Relaxed structures from a DFT study of SiHMe3 adsorbed on Si(111), with one H on each top Si atom

They can include metastable forms and reference structures, such as a clean host or a free molecule. Learned potentials proposed many of the starting structures, and made any amorphous part.

A slab (C3H28Si55), relaxed in r2SCAN+rVV10 with the first 27 atoms held:
86
Lattice="11.531 0 0 -5.7655 9.9862 0 0 0 31" pbc="T T F"
H 1.922 1.11 5
H 5.766 1.11 5
H 9.609 1.11 5
H 0 4.438 5
H 3.844 4.438 5
H 7.687 4.438 5
H -1.922 7.767 5
H 1.922 7.767 5
H 5.766 7.767 5
Si 1.922 1.11 6.496
Si 5.766 1.11 6.496
Si 9.609 1.11 6.496
Si 0 4.438 6.496
Si 3.844 4.438 6.496
Si 7.687 4.438 6.496
Si -1.922 7.767 6.496
Si 1.922 7.767 6.496
Si 5.766 7.767 6.496
Si 0 0 7.28
Si 3.844 0 7.28
Si 7.687 0 7.28
Si -1.922 3.329 7.28
Si 1.922 3.329 7.28
Si 5.766 3.329 7.28
Si -3.844 6.657 7.28
Si 0 6.657 7.28
Si 3.844 6.657 7.28
Si 0.002 0 9.629
Si 3.844 0 9.629
Si 7.688 -0.001 9.624
Si -1.921 3.328 9.629
Si 1.923 3.328 9.63
Si 5.766 3.329 9.629
Si -3.843 6.657 9.631
Si 0.001 6.656 9.629
Si 3.845 6.656 9.629
Si 0.001 2.218 10.417
Si 3.845 2.218 10.417
Si 7.688 2.217 10.41
Si -1.92 5.547 10.419
Si 1.923 5.547 10.418
Si 5.767 5.547 10.421
Si -3.842 8.876 10.42
Si 0.003 8.877 10.41
Si 3.843 8.877 10.41
Si 0.002 2.218 12.769
Si 3.845 2.218 12.769
Si 7.689 2.214 12.759
Si -1.919 5.545 12.771
Si 1.924 5.546 12.769
Si 5.766 5.546 12.774
Si -3.842 8.877 12.774
Si 0.005 8.877 12.759
Si 3.842 8.878 12.758
Si 1.924 1.11 13.535
Si 5.768 1.108 13.527
Si 9.611 1.108 13.527
Si 0.004 4.436 13.534
Si 3.844 4.436 13.536
Si 7.69 4.429 13.523
Si -1.912 7.768 13.523
Si 1.924 7.766 13.527
Si 5.761 7.77 13.524
H 1.925 1.112 15.031
H 5.773 1.105 15.023
H 9.606 1.104 15.023
H 0.005 4.435 15.03
H 3.843 4.434 15.031
H 7.691 4.4 15.017
H -1.886 7.779 15.017
H 1.925 7.772 15.023
H 5.733 7.788 15.017
H -2.253 5.726 16.367
H 6.114 5.749 16.357
H -3.825 8.469 16.359
C 6.153 5.774 17.449
C -2.304 5.743 17.458
C -3.814 8.422 17.451
H -2.297 4.708 17.805
H 6.118 4.742 17.804
H -1.393 6.224 17.823
H 5.25 6.279 17.799
H -2.919 8.946 17.795
H -4.685 8.973 17.813
Si -3.834 6.648 18.046
H -3.839 6.649 19.537

A slab (C3H28Si55), relaxed in r2SCAN+rVV10 with the first 27 atoms held:
86
Lattice="11.531 0 0 -5.7655 9.9862 0 0 0 31" pbc="T T F"
H 1.922 1.11 5
H 5.766 1.11 5
H 9.609 1.11 5
H 0 4.438 5
H 3.844 4.438 5
H 7.687 4.438 5
H -1.922 7.767 5
H 1.922 7.767 5
H 5.766 7.767 5
Si 1.922 1.11 6.496
Si 5.766 1.11 6.496
Si 9.609 1.11 6.496
Si 0 4.438 6.496
Si 3.844 4.438 6.496
Si 7.687 4.438 6.496
Si -1.922 7.767 6.496
Si 1.922 7.767 6.496
Si 5.766 7.767 6.496
Si 0 0 7.28
Si 3.844 0 7.28
Si 7.687 0 7.28
Si -1.922 3.329 7.28
Si 1.922 3.329 7.28
Si 5.766 3.329 7.28
Si -3.844 6.657 7.28
Si 0 6.657 7.28
Si 3.844 6.657 7.28
Si 3.844 0 9.614
Si 7.693 -0.001 9.63
Si 11.527 -0.001 9.63
Si -1.921 3.329 9.629
Si 1.92 3.333 9.63
Si 5.768 3.333 9.63
Si 0.004 6.653 9.63
Si 3.844 6.657 9.637
Si 7.685 6.653 9.63
Si 0.001 2.219 10.417
Si 3.845 2.215 10.393
Si 7.689 2.219 10.417
Si -1.921 5.547 10.417
Si 1.926 5.549 10.437
Si 5.764 5.549 10.438
Si -3.839 8.878 10.393
Si -0.002 8.878 10.393
Si 3.845 8.873 10.437
Si 3.845 2.211 12.733
Si -3.835 8.88 12.733
Si -0.005 8.88 12.733
Si 0.002 2.219 12.769
Si 7.689 2.219 12.769
Si -1.92 5.548 12.769
Si 1.926 5.549 12.8
Si 5.765 5.549 12.801
Si 3.845 8.874 12.8
Si 1.93 1.106 13.511
Si 5.762 1.106 13.511
Si 9.611 1.113 13.538
Si -0.002 4.435 13.539
Si 3.846 4.408 13.534
Si 7.694 4.435 13.539
Si -1.92 7.773 13.511
Si 1.898 7.782 13.534
Si 5.794 7.781 13.534
H 1.944 1.097 15.008
H 5.747 1.097 15.008
H 9.612 1.128 15.035
H 3.845 4.273 15.02
H -0.014 4.428 15.035
H 7.707 4.427 15.035
H -1.92 7.79 15.008
H 1.783 7.848 15.02
H 5.911 7.849 15.02
H 3.849 6.657 15.446
Si 3.854 6.656 16.935
H 5.405 4.726 17.144
H 6.296 6.249 17.138
H 4.751 8.962 17.15
H 2.282 4.745 17.151
H 1.409 6.278 17.158
H 2.986 8.973 17.15
C 2.311 5.774 17.515
C 5.392 5.757 17.504
C 3.865 8.434 17.512
H 2.264 5.742 18.606
H 5.448 5.729 18.596
H 3.866 8.492 18.603

A slab (C3H28Si55), relaxed in r2SCAN+rVV10 with the first 27 atoms held:
86
Lattice="11.531 0 0 -5.7655 9.9862 0 0 0 31" pbc="T T F"
H 1.922 1.11 5
H 5.766 1.11 5
H 9.609 1.11 5
H 0 4.438 5
H 3.844 4.438 5
H 7.687 4.438 5
H -1.922 7.767 5
H 1.922 7.767 5
H 5.766 7.767 5
Si 1.922 1.11 6.496
Si 5.766 1.11 6.496
Si 9.609 1.11 6.496
Si 0 4.438 6.496
Si 3.844 4.438 6.496
Si 7.687 4.438 6.496
Si -1.922 7.767 6.496
Si 1.922 7.767 6.496
Si 5.766 7.767 6.496
Si 0 0 7.28
Si 3.844 0 7.28
Si 7.687 0 7.28
Si -1.922 3.329 7.28
Si 1.922 3.329 7.28
Si 5.766 3.329 7.28
Si -3.844 6.657 7.28
Si 0 6.657 7.28
Si 3.844 6.657 7.28
Si 3.844 0.001 9.627
Si 7.689 -0.001 9.63
Si 11.53 -0.001 9.63
Si -1.921 3.329 9.629
Si 1.923 3.329 9.627
Si 5.765 3.328 9.627
Si -3.843 6.657 9.629
Si 0 6.657 9.629
Si 3.844 6.659 9.63
Si 0.002 2.22 10.413
Si 3.845 2.219 10.416
Si 7.687 2.219 10.413
Si -1.921 5.548 10.417
Si 1.923 5.547 10.413
Si 5.766 5.546 10.413
Si -3.842 8.877 10.413
Si 0 8.877 10.413
Si 3.845 8.876 10.428
Si 0.005 2.221 12.762
Si 3.845 2.219 12.768
Si 7.685 2.221 12.762
Si -1.921 5.548 12.769
Si 1.923 5.545 12.763
Si 5.767 5.544 12.763
Si -3.84 8.879 12.763
Si -0.001 8.879 12.763
Si 3.845 8.877 12.787
Si 1.924 1.109 13.531
Si 5.767 1.109 13.531
Si 9.611 1.121 13.523
Si 0.003 4.438 13.529
Si 3.845 4.438 13.531
Si 7.688 4.438 13.529
Si -1.92 7.767 13.529
Si 1.915 7.762 13.525
Si 5.777 7.761 13.525
H 1.923 1.109 15.026
H 5.769 1.109 15.026
H 9.61 1.159 15.016
H 0.006 4.435 15.025
H 3.846 4.44 15.027
H 7.685 4.435 15.024
H 1.884 7.744 15.019
H 5.809 7.742 15.018
H -1.92 7.771 15.025
H 2.272 9.799 16.346
H 5.441 9.806 16.317
H 3.85 7.075 16.361
C 2.329 9.797 17.436
C 5.406 9.798 17.408
C 3.867 7.135 17.452
H -0.335 0.85 17.747
H 8.077 0.851 17.77
H 2.99 6.601 17.825
H 4.755 6.602 17.798
H -5.215 9.309 17.764
H 1.427 9.309 17.813
Si 3.874 8.917 18.025
H 3.888 8.934 19.517

A slab (C3H28Si55), relaxed in r2SCAN+rVV10 with the first 27 atoms held:
86
Lattice="11.531 0 0 -5.7655 9.9862 0 0 0 31" pbc="T T F"
H 1.922 1.11 5
H 5.766 1.11 5
H 9.609 1.11 5
H 0 4.438 5
H 3.844 4.438 5
H 7.687 4.438 5
H -1.922 7.767 5
H 1.922 7.767 5
H 5.766 7.767 5
Si 1.922 1.11 6.496
Si 5.766 1.11 6.496
Si 9.609 1.11 6.496
Si 0 4.438 6.496
Si 3.844 4.438 6.496
Si 7.687 4.438 6.496
Si -1.922 7.767 6.496
Si 1.922 7.767 6.496
Si 5.766 7.767 6.496
Si 0 0 7.28
Si 3.844 0 7.28
Si 7.687 0 7.28
Si -1.922 3.329 7.28
Si 1.922 3.329 7.28
Si 5.766 3.329 7.28
Si -3.844 6.657 7.28
Si 0 6.657 7.28
Si 3.844 6.657 7.28
Si 0 0 9.629
Si 3.844 -0.001 9.629
Si -1.921 3.328 9.629
Si 1.922 3.329 9.629
Si 5.766 3.328 9.629
Si -3.844 6.657 9.629
Si 0.002 6.658 9.628
Si 3.843 6.658 9.629
Si 1.922 9.984 9.629
Si 0.001 2.219 10.416
Si 3.845 2.218 10.416
Si 7.688 2.216 10.414
Si -1.919 5.549 10.413
Si 1.922 5.547 10.418
Si 5.764 5.548 10.414
Si -3.843 8.876 10.416
Si 0.001 8.876 10.418
Si 3.845 8.876 10.418
Si 0.002 2.219 12.768
Si 3.845 2.218 12.768
Si 7.689 2.213 12.765
Si 1.922 5.548 12.77
Si 5.762 5.549 12.764
Si -1.917 5.55 12.763
Si -3.843 8.876 12.768
Si 0.002 8.876 12.77
Si 3.845 8.875 12.77
Si 1.923 1.108 13.53
Si 5.767 1.109 13.532
Si 9.613 1.108 13.531
Si 0.001 4.436 13.532
Si 3.844 4.436 13.531
Si 7.689 4.438 13.504
Si -1.921 7.767 13.531
Si 1.923 7.766 13.534
Si 5.768 7.766 13.532
H 1.923 1.108 15.026
H 5.767 1.111 15.028
H 9.615 1.108 15.027
H -0.002 4.436 15.028
H 3.844 4.435 15.027
H 7.69 4.439 14.995
H -1.921 7.767 15.027
H 1.924 7.766 15.029
H 5.77 7.763 15.028
H 7.828 2.594 16.485
H 6.035 5.218 16.51
H -2.33 5.462 16.518
C 7.837 2.64 17.577
C 6.077 5.168 17.601
C -2.386 5.428 17.609
H 7.011 2.025 17.94
H 8.768 2.183 17.919
H 5.218 4.585 17.939
H -1.444 5.014 17.976
H 5.961 6.184 17.984
H -2.459 6.457 17.968
Si 7.685 4.405 18.183
H 7.683 4.389 19.675
